Relaxed point defects in HgGeTe (P3m1)

Each is one defect in a periodic cell, named by the atoms that it adds and removes. Nearby atoms may have rearranged, and its site needn't be the most stable one. Unless it was free, the lattice is the bulk crystal's, which may come from another functional.

One Te vacancy (Ge18Hg18Te17), relaxed in r2SCAN+rVV10:
53
Lattice="12.3413 0 0 -6.1706 10.6879 0 24.6825 14.2505 11.0611" pbc="T T T"
Hg 5.798 3.404 0.127
Ge 6.148 5.966 1.632
Ge 10.28 5.979 1.623
Ge 4.115 9.541 1.587
Ge 8.174 2.4 1.659
Ge 2.09 5.971 1.702
Ge -0.017 9.594 1.711
Ge 8.196 9.74 1.827
Ge 6.269 12.998 1.829
Hg 9.962 12.988 1.986
Te 8.224 4.802 3.136
Te 14.4 8.308 3.097
Te 6.172 8.351 3.085
Te 4.105 11.935 3.091
Te 12.304 4.795 3.194
Te 10.251 8.346 3.179
Te 16.495 4.996 3.309
Ge 7.992 11.823 3.301
Te 12.51 11.842 3.321
Hg 10.078 10.857 5.309
Hg 8.224 14.108 5.315
Hg 12.315 7.18 5.411
Hg 20.533 7.176 5.445
Hg 18.599 10.766 5.393
Hg 16.428 14.291 5.445
Hg 16.502 7.216 5.481
Hg 14.418 10.75 5.524
Hg 12.347 14.311 5.46
Ge 20.562 16.682 7.124
Ge 16.469 9.539 7.155
Ge 20.549 9.513 7.229
Ge 24.642 9.532 7.176
Ge 18.471 13.119 7.197
Ge 22.636 13.117 7.19
Ge 16.427 16.682 7.207
Ge 14.414 13.167 7.278
Ge 12.352 16.708 7.262
Te 20.563 11.939 8.69
Te 24.664 11.917 8.719
Te 18.522 15.505 8.651
Te 22.591 15.493 8.705
Te 16.44 19.04 8.707
Te 20.53 19.029 8.653
Te 28.8 11.946 8.751
Te 26.748 15.527 8.769
Te 24.707 19.039 8.765
Hg 24.718 14.341 10.988
Hg 28.788 14.344 11.037
Hg 32.86 14.287 10.964
Hg 22.709 17.813 11.04
Hg 24.704 21.444 11
Hg 28.76 21.394 10.959
Hg 20.575 21.529 11.035
